Relaxed crystal structures

NbSiO4 (P21), relaxed in r2SCAN:
{"group": "P2_1", "cell": {"a": 7.748, "b": 5.015, "c": 15.883, "beta": 91.76}, "sites": [["Nb", "2a", 0.0471, 0, 0.0777], ["Nb", "2a", 0.1037, 0.916, 0.8476], ["Nb", "2a", 0.3958, 0.4969, 0.1495], ["Nb", "2a", 0.4513, 0.4151, 0.9207], ["Si", "2a", 0.0207, 0.9773, 0.2805], ["Si", "2a", 0.0706, 0.2953, 0.54], ["Si", "2a", 0.4114, 0.9737, 0.2797], ["Si", "2a", 0.4345, 0.5451, 0.5398], ["O", "2a", 0.0069, 0.7929, 0.1958], ["O", "2a", 0.047, 0.3119, 0.6405], ["O", "2a", 0.0551, 0.1205, 0.9642], ["O", "2a", 0.0652, 0.9874, 0.5103], ["O", "2a", 0.0917, 0.7466, 0.7403], ["O", "2a", 0.1567, 0.3187, 0.1345], ["O", "2a", 0.2123, 0.5981, 0.9066], ["O", "2a", 0.2181, 0.0717, 0.2998], ["O", "2a", 0.2525, 0.4147, 0.5159], ["O", "2a", 0.2883, 0.816, 0.0912], ["O", "2a", 0.3416, 0.0962, 0.8631], ["O", "2a", 0.4013, 0.6556, 0.2586], ["O", "2a", 0.4311, 0.8486, 0.5056], ["O", "2a", 0.4453, 0.2932, 0.0341], ["O", "2a", 0.4654, 0.5424, 0.6405], ["O", "2a", 0.4887, 0.1201, 0.1966]]}

NbSiO4 (P1), no spin, relaxed in r2SCAN:
{"group": "P1", "cell": {"a": 7.738, "b": 5.029, "c": 24.219, "alpha": 84.04, "beta": 83.56, "gamma": 90.11}, "sites": [["Nb", "1a", 0.977, 0.526, 0.9479], ["Nb", "1a", 0.1493, 0.9668, 0.8986], ["Nb", "1a", 0.6492, 0.0486, 0.9002], ["Nb", "1a", 0.4757, 0.443, 0.9468], ["Nb", "1a", 0.0273, 0.9749, 0.0519], ["Nb", "1a", 0.8545, 0.3684, 0.0989], ["Nb", "1a", 0.3543, 0.4515, 0.0987], ["Nb", "1a", 0.527, 0.8921, 0.0518], ["Nb", "1a", 0.4037, 0.8996, 0.2029], ["Nb", "1a", 0.2317, 0.2941, 0.2516], ["Nb", "1a", 0.7315, 0.371, 0.25], ["Nb", "1a", 0.905, 0.8139, 0.2041], ["Si", "1a", 0.3172, 0.8168, 0.3373], ["Si", "1a", 0.7084, 0.8003, 0.3368], ["Si", "1a", 0.1771, 0.5812, 0.4572], ["Si", "1a", 0.7961, 0.7615, 0.4576], ["Si", "1a", 0.2732, 0.0419, 0.5188], ["Si", "1a", 0.6503, 0.2494, 0.5188], ["Si", "1a", 0.0922, 0.9698, 0.6419], ["Si", "1a", 0.73, 0.2309, 0.6422], ["Si", "1a", 0.2109, 0.4453, 0.6953], ["Si", "1a", 0.5736, 0.7017, 0.6949], ["Si", "1a", 0.0652, 0.5679, 0.8136], ["Si", "1a", 0.6727, 0.5694, 0.814], ["O", "1a", 0.0673, 0.1327, 0.9764], ["O", "1a", 0.565, 0.8072, 0.9764], ["O", "1a", 0.8839, 0.8637, 0.9104], ["O", "1a", 0.2411, 0.6306, 0.9376], ["O", "1a", 0.7396, 0.3468, 0.9392], ["O", "1a", 0.3827, 0.1436, 0.9086], ["O", "1a", 0.0518, 0.3573, 0.87], ["O", "1a", 0.5722, 0.6872, 0.8693], ["O", "1a", 0.9358, 0.612, 0.023], ["O", "1a", 0.4343, 0.2841, 0.0219], ["O", "1a", 0.1183, 0.2751, 0.0898], ["O", "1a", 0.7634, 0.0673, 0.0613], ["O", "1a", 0.263, 0.7893, 0.0611], ["O", "1a", 0.6183, 0.5536, 0.0894], ["O", "1a", 0.947, 0.7303, 0.1289], ["O", "1a", 0.4456, 0.0604, 0.1277], ["O", "1a", 0.3141, 0.5354, 0.1743], ["O", "1a", 0.8164, 0.2059, 0.1742], ["O", "1a", 0.4974, 0.1998, 0.2399], ["O", "1a", 0.14, 0.9938, 0.2133], ["O", "1a", 0.6412, 0.7103, 0.2117], ["O", "1a", 0.9979, 0.4768, 0.2423], ["O", "1a", 0.3276, 0.6573, 0.2815], ["O", "1a", 0.8109, 0.978, 0.2824], ["O", "1a", 0.5104, 0.8979, 0.3504], ["O", "1a", 0.7005, 0.4915, 0.3222], ["O", "1a", 0.2139, 0.0941, 0.323], ["O", "1a", 0.2206, 0.6375, 0.3904], ["O", "1a", 0.8087, 0.8229, 0.3907], ["O", "1a", 0.9775, 0.6473, 0.4752], ["O", "1a", 0.2062, 0.2686, 0.4745], ["O", "1a", 0.7609, 0.0366, 0.4849], ["O", "1a", 0.2941, 0.7667, 0.4897], ["O", "1a", 0.6497, 0.5334, 0.4805], ["O", "1a", 0.4564, 0.1344, 0.5358], ["O", "1a", 0.1414, 0.001, 0.5752], ["O", "1a", 0.7303, 0.2921, 0.5757], ["O", "1a", 0.9042, 0.0868, 0.6567], ["O", "1a", 0.0861, 0.6556, 0.6644], ["O", "1a", 0.7236, 0.5138, 0.6684], ["O", "1a", 0.2142, 0.1511, 0.674], ["O", "1a", 0.5821, 0.0128, 0.6698], ["O", "1a", 0.3998, 0.5756, 0.6784], ["O", "1a", 0.8737, 0.6678, 0.8001], ["O", "1a", 0.6743, 0.2448, 0.8278], ["O", "1a", 0.17, 0.8312, 0.8276], ["O", "1a", 0.1601, 0.4254, 0.7622], ["O", "1a", 0.5712, 0.6742, 0.7619]]}
